Relaxed structures: Os(0001) on N-ended Ta2N(0001) (ε-Fe2N structure)

The metal film is strained to fit the substrate, and the learned potential PET-MAD placed it. DFT then relaxed the substrate's upper half and the film's two nearest planes, with the rest of the film rigid.

The strained film alone (88 Os atoms), relaxed in r2SCAN+rVV10:
88
Lattice="5.2789 0 0 0 27.4301 0 0 0 27.5368" pbc="T T F"
Os 0.472 2.009 15.58
Os 3.111 2.015 15.579
Os 1.903 4.476 15.576
Os 4.55 4.525 15.585
Os 0.702 6.952 15.574
Os 3.351 7.035 15.585
Os 4.782 9.429 15.571
Os 2.153 9.546 15.586
Os 3.585 11.925 15.57
Os 0.957 12.044 15.585
Os 2.382 14.406 15.571
Os 5.031 14.547 15.588
Os 1.187 16.909 15.57
Os 3.835 17.035 15.586
Os 5.266 19.396 15.57
Os 2.636 19.535 15.586
Os 4.069 21.911 15.573
Os 1.438 22.015 15.585
Os 2.871 24.412 15.575
Os 0.238 24.503 15.583
Os 1.673 26.928 15.579
Os 4.312 26.969 15.581
Os 1.771 1.142 17.645
Os 4.407 1.15 17.646
Os 0.569 3.643 17.645
Os 3.208 3.636 17.645
Os 2.006 6.118 17.647
Os 4.646 6.145 17.646
Os 0.807 8.606 17.646
Os 3.446 8.646 17.645
Os 2.248 11.146 17.646
Os 4.888 11.093 17.645
Os 1.046 13.642 17.647
Os 3.689 13.585 17.647
Os 2.49 16.075 17.644
Os 5.128 16.141 17.646
Os 1.292 18.574 17.645
Os 3.928 18.632 17.646
Os 0.092 21.069 17.645
Os 2.729 21.125 17.646
Os 1.529 23.611 17.646
Os 4.173 23.571 17.645
Os 0.329 26.099 17.647
Os 2.971 26.069 17.644
Os 0.469 2 19.782
Os 3.108 2 19.782
Os 1.909 4.493 19.782
Os 4.548 4.493 19.782
Os 0.709 6.987 19.782
Os 3.348 6.987 19.782
Os 2.149 9.481 19.782
Os 4.788 9.481 19.782
Os 0.949 11.974 19.782
Os 3.588 11.974 19.782
Os 2.389 14.468 19.782
Os 5.028 14.468 19.782
Os 1.189 16.962 19.782
Os 3.828 16.962 19.782
Os 2.628 19.455 19.782
Os 5.268 19.455 19.782
Os 1.429 21.949 19.782
Os 4.068 21.949 19.782
Os 0.229 24.443 19.782
Os 2.868 24.443 19.782
Os 1.669 26.936 19.782
Os 4.308 26.936 19.782
Os 1.749 1.169 21.938
Os 4.388 1.169 21.938
Os 0.549 3.662 21.938
Os 3.188 3.662 21.938
Os 1.989 6.156 21.938
Os 4.628 6.156 21.938
Os 0.789 8.649 21.938
Os 3.428 8.649 21.938
Os 2.229 11.143 21.938
Os 4.868 11.143 21.938
Os 1.029 13.637 21.938
Os 3.668 13.637 21.938
Os 2.469 16.13 21.938
Os 5.108 16.13 21.938
Os 1.269 18.624 21.938
Os 3.908 18.624 21.938
Os 0.069 21.118 21.938
Os 2.708 21.118 21.938
Os 1.509 23.611 21.938
Os 4.148 23.611 21.938
Os 0.309 26.105 21.938
Os 2.948 26.105 21.938

The substrate's slab alone (36 N and 72 Ta atoms), relaxed in r2SCAN+rVV10:
108
Lattice="5.2789 0 0 0 27.4301 0 0 0 27.5368" pbc="T T F"
Ta 1.843 -0.001 5.504
Ta 4.36 1.595 5.501
Ta 1.722 2.978 5.5
Ta 4.483 4.571 5.504
Ta 1.721 6.167 5.501
Ta 4.362 7.549 5.5
Ta 1.843 9.143 5.504
Ta 4.36 10.739 5.501
Ta 1.722 12.121 5.5
Ta 4.483 13.714 5.504
Ta 1.721 15.31 5.501
Ta 4.362 16.693 5.5
Ta 1.843 18.286 5.504
Ta 4.36 19.882 5.501
Ta 1.722 21.264 5.5
Ta 4.482 22.858 5.504
Ta 1.721 24.454 5.501
Ta 4.362 25.836 5.5
N 0.001 0 6.625
N 2.64 4.572 6.625
N 0.001 9.144 6.625
N 2.64 13.715 6.625
N 0.001 18.287 6.625
N 2.64 22.859 6.625
Ta 3.531 0 7.868
Ta 0.874 1.514 7.87
Ta 3.513 3.058 7.87
Ta 0.892 4.572 7.868
Ta 3.513 6.085 7.87
Ta 0.874 7.63 7.87
Ta 3.531 9.143 7.868
Ta 0.874 10.657 7.87
Ta 3.513 12.202 7.87
Ta 0.892 13.715 7.868
Ta 3.513 15.229 7.87
Ta 0.874 16.773 7.87
Ta 3.531 18.287 7.868
Ta 0.874 19.8 7.87
Ta 3.513 21.345 7.87
Ta 0.892 22.858 7.868
Ta 3.513 24.372 7.87
Ta 0.874 25.917 7.87
N 2.639 1.524 9.115
N 0 3.048 9.115
N 0 6.096 9.115
N 2.639 7.62 9.115
N 2.639 10.667 9.115
N 0 12.191 9.115
N 0 15.239 9.115
N 2.639 16.763 9.115
N 2.639 19.811 9.115
N 0 21.335 9.115
N 0 24.382 9.115
N 2.639 25.906 9.115
Ta 1.77 0 10.378
Ta 4.394 1.532 10.377
Ta 1.754 3.04 10.377
Ta 4.409 4.572 10.378
Ta 1.755 6.103 10.377
Ta 4.394 7.612 10.377
Ta 1.77 9.144 10.378
Ta 4.394 10.675 10.377
Ta 1.755 12.183 10.377
Ta 4.409 13.715 10.378
Ta 1.755 15.247 10.377
Ta 4.394 16.755 10.377
Ta 1.77 18.287 10.378
Ta 4.394 19.818 10.377
Ta 1.755 21.327 10.377
Ta 4.409 22.859 10.378
Ta 1.755 24.39 10.377
Ta 4.394 25.898 10.377
N 0 0 11.552
N 2.64 4.571 11.552
N 0 9.143 11.552
N 2.64 13.715 11.552
N 0 18.287 11.552
N 2.639 22.858 11.552
Ta 3.473 0 12.804
Ta 0.903 1.562 12.803
Ta 3.543 3.008 12.803
Ta 0.834 4.572 12.804
Ta 3.542 6.134 12.803
Ta 0.903 7.58 12.803
Ta 3.473 9.144 12.804
Ta 0.903 10.706 12.803
Ta 3.543 12.152 12.803
Ta 0.834 13.715 12.804
Ta 3.542 15.277 12.803
Ta 0.903 16.724 12.803
Ta 3.473 18.287 12.804
Ta 0.903 19.849 12.803
Ta 3.543 21.295 12.803
Ta 0.834 22.859 12.804
Ta 3.542 24.421 12.803
Ta 0.903 25.867 12.803
N 2.639 1.524 13.729
N 0.001 3.047 13.728
N 0 6.096 13.729
N 2.64 7.619 13.728
N 2.639 10.668 13.729
N 0.001 12.191 13.728
N 0 15.239 13.729
N 2.64 16.762 13.728
N 2.639 19.811 13.729
N 0.001 21.334 13.728
N 0 24.383 13.729
N 2.64 25.906 13.728

The strained film alone (88 Os atoms), relaxed in r2SCAN+rVV10:
88
Lattice="5.2789 0 0 0 27.4301 0 0 0 27.5368" pbc="T T F"
Os 0.3 2.116 16.124
Os 2.939 2.116 16.124
Os 1.739 4.61 16.124
Os 4.379 4.61 16.124
Os 0.539 7.103 16.124
Os 3.179 7.103 16.124
Os 1.979 9.597 16.124
Os 4.619 9.597 16.124
Os 0.78 12.091 16.124
Os 3.419 12.091 16.124
Os 2.219 14.584 16.124
Os 4.859 14.584 16.124
Os 1.019 17.078 16.124
Os 3.659 17.078 16.124
Os 2.459 19.572 16.124
Os 5.098 19.572 16.124
Os 1.259 22.065 16.124
Os 3.899 22.065 16.124
Os 0.06 24.559 16.124
Os 2.699 24.559 16.124
Os 1.499 27.053 16.124
Os 4.139 27.053 16.124
Os 1.597 1.255 18.192
Os 4.237 1.255 18.192
Os 0.397 3.748 18.192
Os 3.037 3.748 18.192
Os 1.837 6.242 18.192
Os 4.477 6.242 18.192
Os 0.637 8.736 18.192
Os 3.277 8.736 18.192
Os 2.077 11.229 18.192
Os 4.717 11.229 18.192
Os 0.877 13.723 18.192
Os 3.517 13.723 18.192
Os 2.317 16.217 18.192
Os 4.957 16.217 18.192
Os 1.117 18.71 18.192
Os 3.757 18.71 18.192
Os 2.557 21.204 18.192
Os 5.197 21.204 18.192
Os 1.357 23.698 18.192
Os 3.997 23.698 18.192
Os 0.157 26.191 18.192
Os 2.797 26.191 18.192
Os 0.296 2.116 20.324
Os 2.936 2.116 20.324
Os 1.736 4.609 20.324
Os 4.376 4.609 20.324
Os 0.536 7.103 20.324
Os 3.176 7.103 20.324
Os 1.976 9.597 20.324
Os 4.615 9.597 20.324
Os 0.776 12.09 20.324
Os 3.416 12.09 20.324
Os 2.216 14.584 20.324
Os 4.855 14.584 20.324
Os 1.016 17.078 20.324
Os 3.656 17.078 20.324
Os 2.456 19.571 20.324
Os 5.095 19.571 20.324
Os 1.256 22.065 20.324
Os 3.896 22.065 20.324
Os 0.056 24.559 20.324
Os 2.696 24.559 20.324
Os 1.496 27.052 20.324
Os 4.136 27.052 20.324
Os 1.576 1.285 22.48
Os 4.215 1.285 22.48
Os 0.376 3.778 22.48
Os 3.016 3.778 22.48
Os 1.816 6.272 22.48
Os 4.456 6.272 22.48
Os 0.616 8.765 22.48
Os 3.256 8.765 22.48
Os 2.056 11.259 22.48
Os 4.695 11.259 22.48
Os 0.856 13.753 22.48
Os 3.496 13.753 22.48
Os 2.296 16.247 22.48
Os 4.935 16.247 22.48
Os 1.096 18.74 22.48
Os 3.736 18.74 22.48
Os 2.536 21.234 22.48
Os 5.175 21.234 22.48
Os 1.336 23.727 22.48
Os 3.976 23.727 22.48
Os 0.136 26.221 22.48
Os 2.776 26.221 22.48
